Relaxed structures: I4/mcm Zr2Ni(110) on I4/mmm Sr2ZnN2(001)

3 cells of Zr2Ni(110) on 5 of Sr2ZnN2(001), with [1-11] along [1-10]; the film is strained by +3.3% and −0.3% in the plane and −1.7% along its normal. The learned potential PET-MAD placed the film on the substrate, for up to three pairs of terminations. DFT then relaxed up to 6 Å on each side of the interface, with the rest of the substrate held and the rest of the film rigid, and the same atoms of each slab alone.

The interface (40 N, 18 Ni, 40 Sr, 20 Zn and 36 Zr atoms), relaxed in r2SCAN+rVV10:
154
Lattice="3.8412 3.8412 0 -11.5236 7.6824 0 0 0 50.4" pbc="T T F"
Sr -3.836 3.843 6.634
Sr 0.005 3.843 6.634
Sr -11.518 7.684 6.634
Sr -7.677 7.684 6.634
Sr -3.836 7.684 6.634
N -1.917 1.92 6.924
N -5.758 5.762 6.924
N -1.917 5.762 6.924
N -9.6 9.603 6.924
N -5.758 9.603 6.924
Zn -1.919 1.922 8.744
Zn 1.922 1.922 8.744
Zn -5.76 5.763 8.744
Zn -1.919 5.763 8.744
Zn -5.76 9.604 8.744
N -1.921 1.92 10.568
N 1.92 1.92 10.568
N -5.763 5.762 10.568
N -1.921 5.762 10.568
N -5.763 9.603 10.568
Sr -3.845 3.841 10.75
Sr -0.004 3.841 10.75
Sr 3.837 3.841 10.75
Sr -7.686 7.682 10.75
Sr -3.845 7.682 10.75
Sr -1.921 1.921 13.094
Sr 1.921 1.921 13.094
Sr -5.762 5.762 13.094
Sr -1.921 5.762 13.094
Sr -5.762 9.603 13.094
N 0 0 13.29
N -3.841 3.841 13.29
N 0 3.841 13.29
N -7.682 7.682 13.29
N -3.841 7.682 13.29
Zn 0 0 15.117
Zn -3.841 3.841 15.117
Zn 0 3.841 15.117
Zn -7.682 7.682 15.117
Zn -3.841 7.682 15.117
N 0 0 16.943
N -3.841 3.841 16.943
N 0 3.841 16.943
N -7.682 7.682 16.943
N -3.841 7.682 16.943
Sr -1.921 1.921 17.139
Sr 1.921 1.921 17.139
Sr -5.762 5.762 17.139
Sr -1.921 5.762 17.139
Sr -5.762 9.603 17.139
Sr 0 0 19.486
Sr -3.841 3.841 19.486
Sr 0 3.841 19.486
Sr -7.682 7.682 19.486
Sr -3.841 7.682 19.486
N -1.921 1.921 19.682
N 1.921 1.921 19.682
N -5.762 5.762 19.682
N -1.921 5.762 19.682
N -5.762 9.603 19.682
Zn -1.921 1.921 21.509
Zn 1.921 1.921 21.509
Zn -5.762 5.762 21.509
Zn -1.921 5.762 21.509
Zn -5.762 9.603 21.509
N -1.921 1.921 23.335
N 1.921 1.921 23.335
N -5.762 5.762 23.335
N -1.921 5.762 23.335
N -5.762 9.603 23.335
Sr 0 0 23.531
Sr -3.841 3.841 23.531
Sr 0 3.841 23.531
Sr -7.682 7.682 23.531
Sr -3.841 7.682 23.531
Sr 1.875 1.906 25.854
Sr -1.913 1.952 25.872
Sr -5.755 5.791 25.858
Sr -1.892 5.799 25.877
Sr -5.801 9.578 25.858
N 3.805 3.815 26.047
N -3.808 3.891 26.117
N -0.005 3.883 26.1
N -7.725 7.668 26.052
N -3.828 7.697 26.076
Zn 3.707 3.709 27.853
Zn 0.066 3.946 27.913
Zn -3.791 4.034 27.93
Zn -7.886 7.604 27.85
Zn -3.741 7.764 27.882
Sr -1.789 2.044 29.588
Sr -5.783 6.044 29.592
Sr -5.963 9.37 29.633
Sr 1.639 1.749 29.655
N -8.02 7.532 29.712
N -3.708 7.849 29.75
N -7.88 11.239 29.711
N 0.123 4.01 29.798
N -3.765 4.224 29.792
Sr -1.694 5.95 29.836
Zr -4.155 4.7 31.819
Zr -8.422 7.452 31.766
Zr -3.413 8.088 31.789
Zr -7.833 10.837 31.766
Zr 0.7 4.2 31.862
Zr -1.8 3.044 32.539
Zr -5.966 7.687 33.379
Zr 0.677 1.521 33.472
Zr -1.197 6.111 33.501
Ni -7.964 5.801 33.928
Ni -3.691 6.78 34.119
Ni -8.348 8.538 34.121
Ni 2.416 3.319 34.157
Ni -3.072 4.306 34.315
Ni -2.312 1.733 34.385
Zr -5.604 4.971 34.901
Zr -6.53 10.374 34.881
Zr -0.316 3.747 35.125
Zr -7.508 7.221 36.392
Zr -4.61 8.093 36.399
Zr -1.023 0.826 36.465
Zr -3.39 2.907 36.509
Zr -2.48 5.909 36.476
Zr -9.642 9.376 36.463
Zr -0.302 3.805 37.935
Zr -5.423 5.085 37.935
Zr -6.704 10.207 37.935
Ni -2.223 1.884 38.69
Ni 2.259 3.163 38.693
Ni -2.862 4.444 38.693
Ni -7.984 5.724 38.693
Ni -3.503 7.005 38.69
Ni -8.625 8.286 38.69
Zr 0.337 1.246 39.454
Zr -0.943 6.367 39.454
Zr -6.065 7.648 39.454
Zr -1.759 3.375 40.979
Zr 1.154 4.236 40.976
Zr -6.88 4.656 40.979
Zr -3.968 5.516 40.976
Zr -9.09 6.796 40.976
Zr -8.161 9.777 40.979
Zr 0.331 1.24 42.387
Zr -0.949 6.362 42.387
Zr -6.071 7.642 42.387
Ni -2.226 1.892 43.193
Ni 2.253 3.167 43.181
Ni -2.868 4.447 43.181
Ni -7.99 5.728 43.181
Ni -3.506 7.013 43.193
Ni -8.628 8.294 43.193
Zr -0.301 3.808 43.817
Zr -5.422 5.088 43.817
Zr -6.703 10.21 43.817

The strained slab of I4/mcm Zr2Ni(110) alone (18 Ni and 36 Zr atoms), relaxed in r2SCAN+rVV10:
54
Lattice="3.8412 3.8412 0 -11.5236 7.6824 0 0 0 25.6" pbc="T T F"
Zr -1.721 3.457 7.026
Zr 1.075 4.291 7.027
Zr -6.841 4.737 7.027
Zr -4.046 5.57 7.026
Zr -9.167 6.852 7.027
Zr -8.123 9.859 7.027
Zr 0.317 1.312 8.165
Zr -0.963 6.434 8.164
Zr -6.083 7.715 8.166
Ni -2.243 1.952 9.042
Ni 2.239 3.233 9.037
Ni -2.883 4.513 9.037
Ni -8.005 5.793 9.037
Ni -3.524 7.074 9.042
Ni -8.644 8.354 9.042
Zr -0.322 3.873 9.822
Zr -5.444 5.153 9.823
Zr -6.724 10.275 9.823
Zr -1.142 0.888 11.263
Zr -3.341 3.015 11.262
Zr -2.423 6.009 11.262
Zr -7.545 7.29 11.263
Zr -4.622 8.137 11.263
Zr -9.743 9.417 11.262
Zr -0.321 3.871 12.76
Zr -5.443 5.152 12.76
Zr -6.723 10.273 12.76
Ni -2.242 1.95 13.516
Ni 2.24 3.229 13.519
Ni -2.882 4.51 13.519
Ni -8.003 5.79 13.519
Ni -3.522 7.072 13.516
Ni -8.644 8.352 13.516
Zr 0.318 1.312 14.28
Zr -0.962 6.434 14.28
Zr -6.084 7.714 14.28
Zr -1.778 3.442 15.805
Zr 1.134 4.302 15.802
Zr -6.899 4.722 15.805
Zr -3.987 5.582 15.802
Zr -9.109 6.863 15.802
Zr -8.18 9.844 15.805
Zr 0.312 1.307 17.213
Zr -0.969 6.428 17.213
Zr -6.09 7.709 17.213
Ni -2.245 1.958 18.019
Ni 2.234 3.233 18.007
Ni -2.887 4.514 18.007
Ni -8.009 5.794 18.007
Ni -3.525 7.08 18.019
Ni -8.647 8.36 18.019
Zr -0.32 3.874 18.642
Zr -5.441 5.155 18.642
Zr -6.722 10.276 18.642

The interface (40 N, 18 Ni, 40 Sr, 20 Zn and 36 Zr atoms), relaxed in r2SCAN+rVV10:
154
Lattice="3.8412 3.8412 0 -11.5236 7.6824 0 0 0 50.4" pbc="T T F"
Sr -3.836 3.843 6.576
Sr 0.005 3.843 6.576
Sr -11.518 7.684 6.576
Sr -7.677 7.684 6.576
Sr -3.836 7.684 6.576
N -1.917 1.92 6.866
N -5.758 5.762 6.866
N -1.917 5.762 6.866
N -9.6 9.603 6.866
N -5.758 9.603 6.866
Zn -1.919 1.922 8.686
Zn 1.922 1.922 8.686
Zn -5.76 5.763 8.686
Zn -1.919 5.763 8.686
Zn -5.76 9.604 8.686
N -1.921 1.92 10.51
N 1.92 1.92 10.51
N -5.763 5.762 10.51
N -1.921 5.762 10.51
N -5.763 9.603 10.51
Sr -3.845 3.841 10.692
Sr -0.004 3.841 10.692
Sr 3.837 3.841 10.692
Sr -7.686 7.682 10.692
Sr -3.845 7.682 10.692
Sr -1.921 1.921 13.036
Sr 1.921 1.921 13.036
Sr -5.762 5.762 13.036
Sr -1.921 5.762 13.036
Sr -5.762 9.603 13.036
N 0 0 13.232
N -3.841 3.841 13.232
N 0 3.841 13.232
N -7.682 7.682 13.232
N -3.841 7.682 13.232
Zn 0 0 15.059
Zn -3.841 3.841 15.059
Zn 0 3.841 15.059
Zn -7.682 7.682 15.059
Zn -3.841 7.682 15.059
N 0 0 16.885
N -3.841 3.841 16.885
N 0 3.841 16.885
N -7.682 7.682 16.885
N -3.841 7.682 16.885
Sr -1.921 1.921 17.081
Sr 1.921 1.921 17.081
Sr -5.762 5.762 17.081
Sr -1.921 5.762 17.081
Sr -5.762 9.603 17.081
Sr 0 0 19.428
Sr -3.841 3.841 19.428
Sr 0 3.841 19.428
Sr -7.682 7.682 19.428
Sr -3.841 7.682 19.428
N -1.921 1.921 19.624
N 1.921 1.921 19.624
N -5.762 5.762 19.624
N -1.921 5.762 19.624
N -5.762 9.603 19.624
Zn -1.921 1.921 21.451
Zn 1.921 1.921 21.451
Zn -5.762 5.762 21.451
Zn -1.921 5.762 21.451
Zn -5.762 9.603 21.451
N -1.921 1.921 23.277
N 1.921 1.921 23.277
N -5.762 5.762 23.277
N -1.921 5.762 23.277
N -5.762 9.603 23.277
Sr 0 0 23.473
Sr -3.841 3.841 23.473
Sr 0 3.841 23.473
Sr -7.682 7.682 23.473
Sr -3.841 7.682 23.473
Sr 1.919 1.917 25.814
Sr -5.755 5.783 25.837
Sr -1.909 5.773 25.814
N -7.681 7.698 25.829
Sr -5.751 9.615 25.778
Sr -1.923 1.916 25.865
N -3.824 3.846 26.1
N 3.839 3.837 26.088
N -0.013 3.854 26.1
N -3.828 7.686 26.11
Zn -7.635 7.718 27.615
Zn -0.069 3.838 27.919
Zn -3.834 3.942 27.917
Zn -3.736 7.726 27.927
Zn -7.698 11.474 27.904
N -7.547 7.767 29.384
Sr -1.891 5.89 29.598
Sr -5.557 9.6 29.59
Sr 1.766 1.931 29.822
N -0.149 3.902 29.799
N -3.832 4.013 29.802
N -7.629 11.403 29.776
Sr -1.899 1.795 29.914
Sr -5.766 5.984 29.88
N -3.72 7.748 29.852
Ni -7.737 8.03 31.129
Zr -7.36 10.804 31.785
Zr -3.901 4.09 31.86
Zr -0.527 4.214 31.892
Zr -3.478 7.667 31.938
Ni -8.605 6.262 32.595
Ni -2.611 2.175 32.739
Ni 1.789 3.533 32.728
Ni -9.194 8.751 32.716
Zr -6.474 7.914 33.269
Ni -1.66 6.245 33.358
Zr -0.179 1.676 33.581
Zr -4.416 5.944 34.671
Zr -2.25 3.799 34.807
Zr -7.446 5.041 34.814
Zr -9.603 7.147 34.835
Zr 0.631 4.577 34.921
Zr -8.65 10.114 34.88
Zr -1.455 6.748 36.007
Zr -6.55 8.003 36.238
Zr -0.184 1.607 36.402
Ni -2.734 2.247 37.025
Ni 1.747 3.528 37.022
Ni -3.374 4.809 37.022
Ni -8.496 6.089 37.022
Ni -4.014 7.369 37.025
Ni -9.136 8.649 37.025
Zr -0.813 4.169 37.779
Zr -5.935 5.45 37.779
Zr -7.215 10.571 37.779
Zr -1.632 1.183 39.284
Zr 1.285 2.034 39.285
Zr -3.837 3.314 39.285
Zr -2.913 6.304 39.284
Zr -8.034 7.585 39.284
Zr -5.117 8.436 39.285
Zr -0.817 4.171 40.764
Zr -5.938 5.452 40.764
Zr -7.219 10.573 40.764
Ni -2.737 2.252 41.542
Ni 1.744 3.531 41.532
Ni -3.378 4.812 41.532
Ni -8.499 6.092 41.532
Ni -4.018 7.373 41.542
Ni -9.139 8.654 41.542
Zr -0.179 1.611 42.442
Zr -1.459 6.733 42.442
Zr -6.58 8.013 42.442
Zr -2.205 3.778 43.589
Zr 0.571 4.574 43.582
Zr -7.326 5.058 43.589
Zr -4.55 5.854 43.582
Zr -9.672 7.135 43.582
Zr -8.607 10.18 43.589

The strained slab of I4/mcm Zr2Ni(110) alone (18 Ni and 36 Zr atoms), relaxed in r2SCAN+rVV10:
54
Lattice="3.8412 3.8412 0 -11.5236 7.6824 0 0 0 25.6" pbc="T T F"
Zr -0.63 4.403 7.008
Zr -5.752 5.683 7.008
Zr -7.032 10.805 7.008
Ni -2.553 2.483 7.572
Ni 1.929 3.763 7.574
Ni -3.193 5.043 7.574
Ni -8.314 6.323 7.574
Ni -3.833 7.605 7.572
Ni -8.954 8.885 7.572
Zr 0.008 1.841 8.415
Zr -1.273 6.962 8.415
Zr -6.394 8.243 8.415
Zr -2.094 3.973 9.815
Zr 0.831 4.83 9.815
Zr -7.216 5.254 9.815
Zr -4.29 6.11 9.815
Zr -9.412 7.391 9.815
Zr -8.496 10.375 9.815
Zr 0.009 1.841 11.348
Zr -1.271 6.963 11.348
Zr -6.393 8.243 11.348
Ni -2.551 2.48 12.079
Ni 1.929 3.761 12.075
Ni -3.192 5.042 12.075
Ni -8.314 6.322 12.075
Ni -3.832 7.602 12.079
Ni -8.954 8.882 12.079
Zr -0.631 4.402 12.833
Zr -5.753 5.683 12.833
Zr -7.033 10.805 12.833
Zr -1.45 1.416 14.338
Zr 1.467 2.267 14.338
Zr -3.654 3.547 14.338
Zr -2.731 6.538 14.338
Zr -7.852 7.818 14.338
Zr -4.935 8.669 14.338
Zr -0.634 4.404 15.818
Zr -5.756 5.685 15.818
Zr -7.036 10.806 15.818
Ni -2.555 2.485 16.595
Ni 1.926 3.765 16.586
Ni -3.196 5.045 16.586
Ni -8.317 6.325 16.586
Ni -3.836 7.607 16.595
Ni -8.957 8.887 16.595
Zr 0.004 1.844 17.496
Zr -1.277 6.966 17.496
Zr -6.398 8.246 17.496
Zr -2.023 4.011 18.642
Zr 0.753 4.807 18.635
Zr -7.144 5.291 18.642
Zr -4.368 6.088 18.635
Zr -9.49 7.368 18.635
Zr -8.425 10.413 18.642
